Relaxed structures from a DFT study of the etch step (*N)2GeF2 + H2O(g) → (*N)GeF2(OH) + *NH (H2O breaking the Ge-N back bond; once the site has reacted with 1 HF; Ge in place of the reacting Si atom; the site also has a dative bond to *NH2) on β-Si3N4(0001) with 6.0 NH2 and 6.0 NH per nm²

They can include metastable forms, forms that only their symmetry keeps from distorting, and reference structures, such as a clean host or a free molecule. Many lattices were held, and may come from another functional. Learned potentials proposed many of the starting structures, and made any amorphous part.

A slab (2 F, 1 Ge, 46 H, 68 N, 1 O and 44 Si atoms), relaxed in r2SCAN+rVV10 with the first 60 atoms held:
162
Lattice="13.1581 0 0 -6.5791 11.3953 0 0 0 25" pbc="T T F"
H 10.907 0.976 6
H 6.859 1.361 6
H 1.971 1.461 6
H 4.328 4.775 6
H 0.28 5.159 6
H 8.55 5.26 6
H -2.251 8.573 6
H 6.859 8.958 6
H 1.971 9.058 6
H 4.546 1.866 6.36
H -0.657 2.727 6.36
H 9.269 3.005 6.359
H -2.033 5.664 6.36
H 5.922 6.525 6.36
H 2.689 6.803 6.359
H 4.546 9.463 6.36
H -0.657 10.323 6.36
H -3.89 10.602 6.359
N 8.772 0 7.197
Si 10.487 0.212 7.197
Si 7.731 1.379 7.197
Si 1.52 2.207 7.197
N -0.203 2.392 7.197
N 4.609 2.426 7.197
N 8.752 2.779 7.197
N 2.193 3.798 7.197
Si 3.908 4.011 7.197
Si 1.152 5.177 7.197
Si 8.099 6.006 7.197
N -1.97 6.225 7.197
N 6.376 6.191 7.197
N 2.173 6.577 7.197
N -4.386 7.597 7.197
Si -2.672 7.809 7.197
Si 7.731 8.975 7.197
Si 1.52 9.804 7.197
N -0.203 9.989 7.197
N 4.609 10.023 7.197
N -4.406 10.375 7.197
N 4.386 0 8.649
N 10.985 1.02 8.649
N 1.97 1.372 8.649
N 6.783 1.406 8.649
Si 5.059 1.591 8.649
Si -1.152 2.42 8.649
Si 9.251 3.586 8.649
N -2.193 3.799 8.649
N 4.406 4.818 8.649
N 0.203 5.205 8.649
N 8.549 5.171 8.649
Si -1.52 5.389 8.649
Si 5.427 6.218 8.649
Si 2.672 7.384 8.649
N 4.386 7.597 8.649
N -2.173 8.617 8.649
N 1.97 8.969 8.649
N 6.782 9.003 8.649
Si 5.059 9.188 8.649
Si -1.152 10.017 8.649
Si -3.908 11.183 8.649
N 8.773 -0.001 10.129
Si 10.493 0.201 10.102
Si 7.74 1.391 10.101
Si 1.496 2.211 10.092
N -0.227 2.404 10.096
N 4.631 2.419 10.096
N 8.756 2.797 10.096
Si 3.917 3.999 10.114
Si 1.158 5.186 10.118
Si 8.082 6.005 10.1
N -1.941 6.219 10.096
N 6.357 6.186 10.092
N 2.18 6.587 10.09
N 8.773 7.592 10.13
Si -2.663 7.796 10.1
Si 7.742 8.983 10.1
Si 1.512 9.802 10.101
N -0.211 9.983 10.089
N 4.62 10.013 10.092
N -4.378 10.368 10.089
N 2.196 3.796 10.169
N 1.981 1.321 11.456
Si 5.084 1.583 11.548
Si -1.185 2.426 11.547
Si 2.677 7.393 11.548
N -2.171 8.611 11.549
Si -3.874 11.181 11.534
N 10.985 1.004 11.559
N 6.803 1.42 11.558
Si 9.239 3.615 11.556
N -2.204 3.816 11.631
N 4.406 4.8 11.581
N 0.233 5.195 11.589
N 8.526 5.186 11.557
Si -1.491 5.389 11.559
Si 5.416 6.215 11.554
N 4.394 7.606 11.634
N 1.958 8.966 11.553
N 6.808 9.053 11.561
Si 5.083 9.192 11.553
Si -1.142 9.997 11.552
N -2.163 11.385 11.648
H 2.193 1.972 12.207
N 4.535 2.445 12.917
N 8.754 2.732 12.939
N -2.046 6.262 12.915
N 6.443 6.277 12.91
N 2.217 6.475 12.907
N -0.144 10.001 12.937
N 4.571 10.056 12.933
Si 10.473 0.224 13.027
Si 7.728 1.366 13.022
N -0.249 2.463 12.978
Si 8.129 6.048 13.008
Si -2.676 7.838 13.013
Si 7.727 9.003 13.032
Si 1.55 9.795 13.02
N -4.38 10.388 12.985
Si 3.976 4.054 13.09
Si 1.13 5.162 13.092
N -4.38 7.643 13.175
N 2.189 11.393 13.179
H 0.111 1.557 13.253
N 2.261 3.866 13.485
H 9.498 2.714 13.636
H -2.437 5.631 13.615
H 2.947 6.488 13.62
H 6.089 6.939 13.602
H 4.185 9.42 13.631
H -3.573 10.217 13.596
H -0.5 10.67 13.62
H 4.474 1.852 13.736
H -0.799 2.853 13.737
H 1.717 0.326 14.004
N 6.733 1.312 14.437
N 4.562 4.933 14.443
N 8.674 5.213 14.417
N 0.099 5.291 14.435
H -0.602 6.013 14.45
N -2.231 8.743 14.413
N 6.73 8.935 14.436
N 2.112 8.952 14.414
N 10.888 1.067 14.484
H 5.548 5.153 14.474
H 8.363 4.261 14.551
H 1.786 8.005 14.562
H -1.251 8.936 14.567
H 6.086 9.702 14.578
O 1.386 0.964 14.702
H 6.192 2.126 14.695
H 11.848 1.096 14.804
Ge 1.94 2.614 14.754
H 10.291 0.803 15.259
H 7.19 0.928 15.254
H 4.231 4.582 15.333
H 0.351 4.931 15.34
H 8.628 5.742 15.277
H -2.696 8.468 15.268
H 7.246 8.748 15.287
H 2.105 9.48 15.276
F 3.464 2.469 15.619
F 0.921 3.193 16.034
